Relaxed structures from a DFT study of the aqueous cleavage of the Si-O bond of SiH2(SiH3)-OH (a cluster model of silicon) by HF2⁻; 3 further explicit waters

They can include metastable forms and fragments. Learned potentials proposed many of the starting structures.

The reactants' complex (2 F, 13 H, 4 O and 2 Si atoms, charge -1, singlet), relaxed in B3LYP-D4 in a continuum of water:
21
pbc="F F F"
Si 1.762 1.692 -2.417
Si 0.686 -0.382 -2.146
O 0.021 -0.508 -0.626
F -2.303 -0.732 2.573
F -0.289 -0.178 3.505
O -2.282 0.877 0.335
O 1.459 0.094 1.505
O -1.491 -2.543 0.655
H 2.84 1.849 -1.404
H 0.796 2.81 -2.25
H 2.37 1.787 -3.771
H -0.441 -0.529 -3.1
H 1.651 -1.489 -2.391
H 0.591 -0.273 0.168
H -1.271 -0.446 3.07
H -2.375 0.353 1.158
H -1.515 0.459 -0.106
H 0.841 0.032 2.274
H 1.742 1.021 1.478
H -1.836 -1.971 1.373
H -0.958 -1.923 0.116

The products' complex (2 F, 13 H, 4 O and 2 Si atoms, charge -1, singlet), relaxed in B3LYP-D4 in a continuum of water:
21
pbc="F F F"
Si 0.106 1.073 -1.877
Si 1.321 1.385 0.117
O 0.146 -2.532 1.418
F 0.026 2.425 0.836
F 2.622 0.342 -0.577
O -2.07 -1.336 0.334
O -2.336 1.236 1.238
O 2.177 -2.367 -0.51
H 0.929 1.445 -3.065
H -1.161 1.853 -1.962
H -0.26 -0.362 -2.057
H 1.176 0.44 1.255
H 2.284 2.51 0.241
H 0.449 -1.958 2.137
H -1.491 1.722 1.095
H -0.65 -2.072 1.049
H -1.929 -1.29 -0.624
H -2.169 -0.394 0.625
H -2.996 1.725 0.724
H 2.366 -1.407 -0.557
H 1.459 -2.437 0.16

An intermediate (2 F, 13 H, 4 O and 2 Si atoms, charge -1, singlet), relaxed in B3LYP-D4 in a continuum of water:
21
pbc="F F F"
Si 1.628 -0.543 0.689
Si -0.055 -1.306 -0.776
O 0.448 -0.239 -2.193
F 2.57 -0.534 -3.183
F -0.622 -2.38 0.615
O -1.477 1.801 1.233
O -0.139 2.267 -1.137
O -2.026 -0.735 2.215
H 2.459 0.571 0.147
H 2.572 -1.654 1.014
H 1.079 -0.078 1.994
H 0.212 -2.523 -1.584
H -1.414 -0.706 -0.784
H 1.602 -0.387 -2.721
H -1.669 0.889 1.564
H 0.67 2.73 -0.872
H -2.336 2.248 1.223
H -0.612 2.08 -0.289
H 0.302 0.707 -1.956
H -1.522 -1.4 1.688
H -1.67 -0.807 3.113
